Relaxed structures from a DFT study of a Si vacancy near the interface of SiO2 on the polar faces of 4H-SiC

They can include metastable forms and reference structures, such as a clean host or a free molecule. Learned potentials proposed many of the starting structures, and made any amorphous part.

A periodic cell (C182H16O126Si239, charge +1, net moment 1 μB), relaxed in HSE06:
563
Lattice="10.6704 11.089 0 -11.524 11.089 0 -0.8096 0.6209 25.9901" pbc="T T T"
C 4.054 4.631 0.518
C 3.619 15.723 0.515
C 3.162 7.619 0.64
C 2.706 18.708 0.593
C 0.962 5.299 0.74
C -4.96 6.862 0.701
C 6.149 6.862 0.714
C -2.831 9.024 0.715
C 8.264 9.034 0.708
C -3.568 12.13 0.745
C -6.596 12.721 0.663
C 4.5 12.728 0.662
C 0.532 16.386 0.731
C 1.882 2.382 0.782
C -1.087 3.052 0.813
C -1.922 6.068 0.818
C 0.179 8.286 0.821
C -5.803 9.815 0.787
C 5.3 9.817 0.796
C -8.789 10.563 0.772
C 2.314 10.556 0.775
C -0.679 11.196 0.778
C 10.419 11.204 0.782
C 7.534 12.134 0.75
C 1.455 13.465 0.773
C -1.515 14.133 0.8
C -4.498 14.976 0.791
C 6.6 14.979 0.789
C -2.347 17.153 0.813
C -0.259 19.378 0.812
Si 2.746 5.848 1.184
Si -7.901 13.985 1.249
Si 3.193 13.988 1.246
Si 2.311 16.941 1.173
Si -6.246 8.083 1.317
Si 4.87 8.085 1.341
Si -4.072 10.321 1.278
Si 7.029 10.327 1.286
Si -5.793 16.216 1.303
Si 5.299 16.217 1.296
Si 1.454 19.907 1.341
Si 0.603 3.579 1.406
Si -2.366 4.319 1.404
Si -3.258 7.317 1.355
Si 1.891 8.814 1.357
Si -1.122 9.494 1.388
Si -7.071 11.042 1.372
Si 4.03 11.044 1.372
Si 1.027 11.745 1.391
Si -10.071 11.752 1.397
Si -4.933 13.261 1.363
Si 6.165 13.265 1.362
Si 0.174 14.663 1.391
Si -2.792 15.404 1.397
Si -0.661 17.672 1.442
Si -3.676 18.411 1.352
Si -1.552 20.59 1.385
Si -0.233 6.582 1.451
Si -1.896 12.447 1.508
Si 9.202 12.454 1.517
C 2.749 5.84 3.138
C 2.321 16.932 3.126
C -3.227 7.315 3.239
C -6.23 8.069 3.209
C 4.876 8.07 3.227
C 1.905 8.801 3.245
C -4.067 10.308 3.197
C 7.033 10.311 3.204
C -4.933 13.237 3.247
C 6.167 13.238 3.249
C -7.905 13.986 3.177
C 3.193 13.986 3.172
C -5.798 16.198 3.205
C 5.299 16.198 3.2
C -3.65 18.407 3.239
C 1.475 19.893 3.232
C 0.619 3.608 3.283
C -2.363 4.355 3.277
C -0.223 6.569 3.304
C -1.099 9.516 3.269
C -7.066 11.034 3.251
C 4.035 11.035 3.252
C -10.058 11.756 3.277
C 1.041 11.752 3.271
C -1.923 12.471 3.341
C 0.192 14.695 3.269
C -2.79 15.442 3.27
C -0.65 17.659 3.296
C -1.528 20.61 3.268
C 9.175 12.476 3.351
Si 2.341 4.125 3.835
Si 4.446 6.339 3.83
Si -4.513 8.567 3.832
Si 6.591 8.57 3.839
Si -6.215 14.474 3.85
Si 4.883 14.475 3.848
Si 1.915 15.214 3.821
Si 4.019 17.428 3.821
Si 1.07 18.16 3.848
Si 0.21 1.895 3.936
Si -0.653 4.842 3.905
Si -3.663 5.592 3.86
Si 1.497 7.069 3.861
Si -1.519 7.8 3.894
Si -7.494 9.304 3.864
Si 3.606 9.306 3.872
Si 0.618 10.021 3.887
Si -2.374 10.744 3.902
Si 8.725 10.749 3.909
Si -5.355 11.514 3.865
Si 5.744 11.517 3.87
Si -8.34 12.266 3.866
Si 2.757 12.266 3.861
Si -0.217 12.98 3.923
Si -3.227 13.717 3.891
Si 7.871 13.721 3.901
Si -1.079 15.929 3.891
Si -4.087 16.681 3.854
Si -1.944 18.892 3.889
Si 0.19 21.113 3.884
C 2.347 4.126 5.749
C 4.457 6.342 5.736
C -4.506 8.561 5.735
C 6.594 8.564 5.742
C 1.923 15.213 5.733
C -4.078 16.681 5.748
C 4.032 17.43 5.728
C 1.074 18.161 5.744
C 0.203 1.896 5.811
C -0.651 4.847 5.784
C -3.651 5.592 5.753
C 1.498 7.071 5.759
C -1.509 7.802 5.778
C -7.487 9.301 5.761
C 3.612 9.303 5.768
C 0.627 10.024 5.783
C -2.37 10.747 5.782
C 8.727 10.753 5.791
C -5.352 11.501 5.758
C 5.747 11.504 5.764
C -8.338 12.261 5.77
C 2.761 12.261 5.764
C -0.222 12.982 5.797
C -3.224 13.713 5.77
C 7.874 13.719 5.784
C -6.208 14.468 5.752
C 4.891 14.467 5.751
C -1.076 15.934 5.769
C -1.935 18.894 5.773
C 0.197 21.116 5.782
Si 0.645 3.628 6.394
Si -2.365 4.359 6.383
Si 2.768 5.844 6.394
Si -0.21 6.576 6.38
Si -3.229 7.324 6.365
Si -6.209 8.063 6.369
Si 4.889 8.065 6.372
Si 1.915 8.794 6.398
Si -1.081 9.525 6.402
Si -4.079 10.272 6.394
Si 7.02 10.276 6.4
Si -7.057 11.023 6.391
Si 4.04 11.026 6.393
Si -10.039 11.756 6.41
Si 1.06 11.753 6.404
Si -1.941 12.476 6.38
Si 9.155 12.483 6.397
Si -4.935 13.221 6.375
Si 6.164 13.224 6.386
Si -7.907 13.981 6.393
Si 3.192 13.98 6.386
Si 0.222 14.714 6.372
Si -2.791 15.441 6.36
Si -5.791 16.199 6.36
Si 5.308 16.198 6.363
Si 2.344 16.931 6.377
Si -0.632 17.665 6.358
Si -3.655 18.413 6.356
Si 1.486 19.884 6.387
Si -1.51 20.618 6.401
C -5.36 5.109 8.249
C -3.225 7.33 8.242
C 0.233 14.714 8.25
C -2.782 15.432 8.238
C -5.788 16.202 8.249
C -0.62 17.668 8.233
C -3.649 18.414 8.238
C 0.655 3.629 8.275
C -2.356 4.355 8.264
C 2.774 5.846 8.298
C -0.198 6.58 8.259
C -6.202 8.062 8.266
C 4.9 8.064 8.271
C -9.182 8.796 8.28
C 1.923 8.794 8.293
C -1.073 9.529 8.287
C -4.074 10.276 8.287
C 7.023 10.276 8.299
C -7.055 11.019 8.289
C 4.042 11.023 8.29
C -10.039 11.758 8.303
C 1.062 11.757 8.294
C -1.938 12.47 8.251
C 9.155 12.477 8.274
C -4.935 13.212 8.259
C 6.165 13.212 8.273
C -7.901 13.976 8.295
C 3.198 13.974 8.287
C 2.346 16.93 8.277
C -1.507 20.621 8.292
Si -1.921 6.113 8.834
Si -1.465 14.18 8.829
Si -4.524 14.942 8.825
Si 6.576 14.945 8.845
Si -2.337 17.185 8.785
Si -1.047 3.103 8.864
Si 1.069 5.348 8.928
Si -4.922 6.83 8.89
Si -7.898 7.565 8.914
Si 3.21 7.57 8.937
Si 0.214 8.298 8.911
Si -2.789 9.042 8.904
Si -5.779 9.781 8.92
Si 5.312 9.786 8.918
Si -8.757 10.521 8.916
Si 2.342 10.523 8.92
Si -11.755 11.265 8.916
Si -0.652 11.259 8.905
Si -3.64 12.002 8.911
Si 7.454 12.001 8.934
Si -6.633 12.739 8.939
Si 4.466 12.742 8.945
Si -9.604 13.49 8.934
Si 1.497 13.486 8.919
Si -7.479 15.698 8.925
Si 3.619 15.697 8.917
Si 0.643 16.43 8.897
Si -5.351 17.921 8.88
Si -0.218 19.387 8.893
Si -3.22 20.13 8.899
C -2.324 17.175 10.628
C -1.03 3.084 10.729
C -1.914 6.118 10.684
C -1.443 14.162 10.686
C -4.527 14.936 10.679
C 6.571 14.932 10.698
C 1.084 5.346 10.842
C -4.917 6.831 10.787
C -7.894 7.57 10.821
C 0.222 8.293 10.802
C -2.785 9.043 10.8
C -5.776 9.784 10.824
C 5.307 9.796 10.814
C -8.762 10.524 10.805
C 2.341 10.528 10.809
C -11.762 11.265 10.813
C -0.653 11.267 10.796
C -3.634 12.01 10.823
C -9.601 13.498 10.842
C 1.499 13.495 10.825
C -7.462 15.704 10.837
C 3.625 15.701 10.825
C 0.646 16.424 10.81
C -5.332 17.926 10.798
C -0.225 19.379 10.788
C -3.227 20.109 10.822
C 3.242 7.581 10.858
C 7.456 11.992 10.859
C -6.632 12.74 10.869
C 4.464 12.745 10.876
Si -2.765 15.41 11.049
Si -2.349 4.352 11.104
Si -3.6 18.341 11.259
Si -5.312 5.095 11.392
Si -0.234 6.561 11.41
Si -3.199 7.297 11.391
Si -9.19 8.801 11.415
Si 1.925 8.806 11.434
Si -1.064 9.536 11.397
Si -4.063 10.277 11.438
Si -10.044 11.762 11.41
Si 1.056 11.764 11.406
Si -1.921 12.502 11.44
Si -4.908 13.25 11.443
Si 0.197 14.7 11.44
Si -5.732 16.186 11.38
Si -0.656 17.637 11.365
Si -1.503 20.623 11.39
Si -1.507 1.415 11.475
Si 0.622 3.624 11.471
Si 2.803 5.861 11.481
Si -6.183 8.062 11.463
Si 4.956 8.102 11.51
Si 6.991 10.258 11.457
Si -7.064 10.997 11.474
Si 4.025 11.012 11.489
Si 6.186 13.253 11.469
Si -7.905 13.995 11.505
Si 3.185 13.996 11.502
Si 2.354 16.934 11.451
C -2.34 4.333 12.828
C -2.736 15.369 12.773
O -3.402 18.096 12.992
C -5.269 5.091 13.271
C -0.251 6.533 13.311
C -3.178 7.269 13.285
C -9.227 8.801 13.292
C 1.921 8.81 13.309
C -1.058 9.553 13.265
C 6.904 10.218 13.35
C -4.065 10.282 13.327
C -10.057 11.759 13.267
C 1.056 11.772 13.262
C -5.641 16.228 13.271
C -0.71 17.604 13.28
C -1.559 20.601 13.276
C 0.588 3.632 13.423
C 2.872 5.913 13.39
C -6.17 8.064 13.404
C -7.07 10.985 13.392
C 4.009 11.015 13.416
C -1.924 12.527 13.422
C -4.891 13.278 13.38
C 6.197 13.28 13.405
C 0.159 14.707 13.396
C 2.361 16.957 13.357
C -1.53 1.421 13.467
C 5.122 8.211 13.504
C -7.914 14.032 13.471
C 3.16 14.026 13.465
Si -3.826 16.427 13.726
Si -1.966 18.842 13.742
Si -3.444 5.44 13.797
Si -1.294 15.852 13.816
Si -2.737 2.886 13.897
Si -0.885 4.797 13.856
Si -6.533 6.309 13.923
Si 1.46 7.091 13.913
Si -1.479 7.812 13.85
Si -10.496 10.037 13.892
Si 0.639 10.05 13.888
Si 8.643 10.732 13.934
Si -2.351 10.762 13.93
Si -3.145 13.933 13.85
Si 1 18.166 13.889
Si 0.225 1.872 14.005
Si 4.678 6.41 13.97
Si -4.419 8.527 13.962
Si -7.537 9.224 14.03
Si -5.347 11.52 13.961
Si 5.707 11.552 14.001
Si -8.353 12.24 13.95
Si 2.726 12.259 13.97
Si -0.192 12.957 13.986
Si -6.145 14.532 13.975
Si 4.924 14.522 13.97
Si 1.83 15.294 14.043
Si 2.284 4.23 14.058
C 6.411 8.945 14.083
Si 3.592 9.262 14.075
C -2.365 4.415 15.144
C -2.772 15.517 15.098
O -2.618 18.791 15.209
H 0.796 18.244 15.333
H 1.288 7.166 15.358
O -6.302 6.18 15.549
O -1.541 7.941 15.478
O -10.464 10.223 15.532
O 0.676 10.224 15.53
O 8.428 10.282 15.505
O 4.916 6.233 15.587
O -4.088 8.56 15.59
O -7.777 8.959 15.644
O -2.348 10.507 15.559
O -5.462 11.544 15.573
O 5.61 11.51 15.621
O -8.564 12.11 15.571
O 2.511 12.14 15.597
O -0.01 12.755 15.644
O 5.077 14.738 15.597
O -5.963 14.774 15.596
Si -3.798 19.886 15.603
O 0.432 1.665 15.661
O 2.001 4.524 15.665
O 3.338 8.973 15.685
O 1.548 15.594 15.652
Si -2.593 8.997 16.132
H -2.384 4.461 16.228
Si -9.986 11.642 16.209
Si 1.089 11.646 16.223
H -2.812 15.598 16.181
Si -6.3 16.045 16.546
Si 4.749 16.022 16.525
H -0.689 1.788 17.149
Si 2.412 5.167 17.106
O 2.459 6.784 17.109
Si -8.036 8.271 17.108
Si -5.301 11.827 17.141
H -1.139 12.896 17.092
Si 1.956 16.254 17.088
O 1.997 17.868 17.059
Si 3.088 8.284 17.152
Si 5.748 11.868 17.184
O -3.918 19.5 17.151
O -4.077 12.859 17.322
O 7 12.878 17.305
O -7.628 15.691 17.382
O 3.433 15.691 17.398
O -4.839 5.29 17.658
O -2.319 8.937 17.695
O -6.639 12.524 17.745
O 4.427 12.634 17.733
O -5.255 16.409 17.712
O -6.592 8.21 17.809
O 4.554 8.211 17.821
O -5.015 10.388 17.834
O -9.817 11.543 17.798
O 1.184 11.51 17.82
O -1.124 1.528 17.968
O -9.046 9.123 18.04
O 5.961 10.475 17.993
O -1.513 12.676 17.952
O 2.108 9.146 18.11
O 1.537 4.598 18.337
O 1.057 15.734 18.323
Si -2.935 13.254 18.396
Si 8.145 13.277 18.372
O -2.384 3.809 18.46
O -2.868 14.876 18.523
Si -5.5 9.059 18.625
O -2.764 17.572 18.643
Si -3.437 19.049 18.647
O -2.104 6.487 18.755
Si 5.484 9.123 18.771
Si -2.7 7.984 18.941
Si -9.556 10.382 18.924
O -4.314 8.025 18.976
Si 1.428 10.355 18.958
Si -6.957 13.287 19.144
Si 4.078 13.36 19.141
O 2.515 13.736 19.248
Si -5.229 5.073 19.257
O -8.514 13.686 19.283
Si -5.682 16.124 19.296
O 6.656 8.178 19.383
O -6.039 14.564 19.387
O 5.003 14.624 19.439
O -2.388 19.98 19.422
Si -2.398 5.065 19.489
Si -2.901 16.185 19.481
O 0.009 9.999 19.627
Si 1.426 14.845 19.644
Si 1.904 3.703 19.656
H -6.257 5.996 19.727
O -0.263 21.309 19.705
O -3.354 12.532 19.78
O 7.665 12.644 19.777
H -6.755 16.996 19.763
O -6.133 9.558 20.009
O 4.632 9.58 20.039
O -3.874 5.233 20.125
O -8.479 10.666 20.11
O 0.547 2.989 20.168
O 2.377 10.774 20.22
O 0.063 14.151 20.165
O -4.35 16.307 20.193
O -2.119 8.635 20.285
O -6.496 12.259 20.29
O 4.466 12.292 20.276
Si -1.535 20.788 20.527
O -1.762 16.006 20.606
O -1.337 4.772 20.661
Si -6.955 10.766 20.667
Si 3.931 10.846 20.717
Si -1.035 9.698 20.825
O 2.443 4.641 20.888
O 1.997 15.761 20.881
O 9.066 10.869 21.158
Si 8.192 12.23 21.239
Si -0.502 3.532 21.288
O -1.831 11.012 21.339
Si -2.849 12.276 21.288
Si -0.976 14.745 21.267
O -1.497 2.346 21.722
O -2.016 13.605 21.711
O 0.602 17.792 21.716
O 1.036 6.664 21.768
O -0.978 19.906 21.772
O -0.248 8.994 22.054
Si 1.646 5.218 22.184
O -6.541 10.678 22.226
O -4.163 12.048 22.227
O 6.885 12.043 22.196
Si 1.207 16.36 22.171
O 4.436 10.773 22.254
O 0.417 4.17 22.482
O -0.045 15.341 22.471
Si -0.332 18.726 22.648
Si 0.188 7.62 22.76
Si -5.458 11.54 23.083
Si 5.597 11.565 23.077
O -1.133 6.784 23.225
O -1.582 17.842 23.202
O 2.52 5.478 23.522
O 2.066 16.637 23.518
O -6.314 12.653 23.848
O 4.825 12.713 23.882
O 0.633 19.16 23.897
O 1.142 7.909 24.042
O -2.274 4.462 24.138
O -2.696 15.538 24.132
O -7.394 14.792 24.249
O 3.608 14.796 24.224
O -1.324 2.046 24.347
O -6.047 5.988 24.322
O -7.213 8.161 24.257
O 3.926 8.183 24.288
O -4.457 8.254 24.296
O -4.921 10.67 24.319
O 6.143 10.653 24.281
O -1.785 13.103 24.329
O -6.457 17.085 24.328
O -4.856 19.342 24.306
O 2.368 10.104 24.354
O -8.695 10.15 24.355
O -2.385 10.355 24.363
O -11.104 11.239 24.351
O -0.005 11.244 24.355
O -8.915 12.695 24.392
O 2.205 12.651 24.382
O -2.83 21.488 24.353
Si -1.516 5.878 24.498
Si -1.94 16.956 24.49
Si -7.85 16.261 24.62
Si 3.215 16.277 24.612
Si -8.715 8.576 24.712
Si -5.818 7.517 24.821
Si 5.31 7.517 24.837
Si 2.429 8.552 24.778
Si 7.298 9.689 24.841
Si -7.451 13.296 24.768
Si 3.638 13.307 24.77
Si -3.79 9.666 24.852
Si -9.604 11.337 24.921
Si 1.494 11.313 24.923
Si -1.473 11.616 24.905
Si 9.628 11.636 24.907
Si -2.294 3.123 25.079
Si -2.734 14.198 25.067
O -0.11 5.667 25.32
O -0.522 16.78 25.303
O -2.551 6.771 25.377
O -4.087 13.23 25.361
O 7.039 13.218 25.368
O -2.977 17.843 25.372
H 0.989 3.013 25.678
H -0.649 8.859 25.716
H 4.463 10.448 25.693
H -6.646 10.457 25.685
H 0.568 14.092 25.668
H -5.279 15.583 25.687
H 5.824 15.587 25.685
H -1.089 19.952 25.708
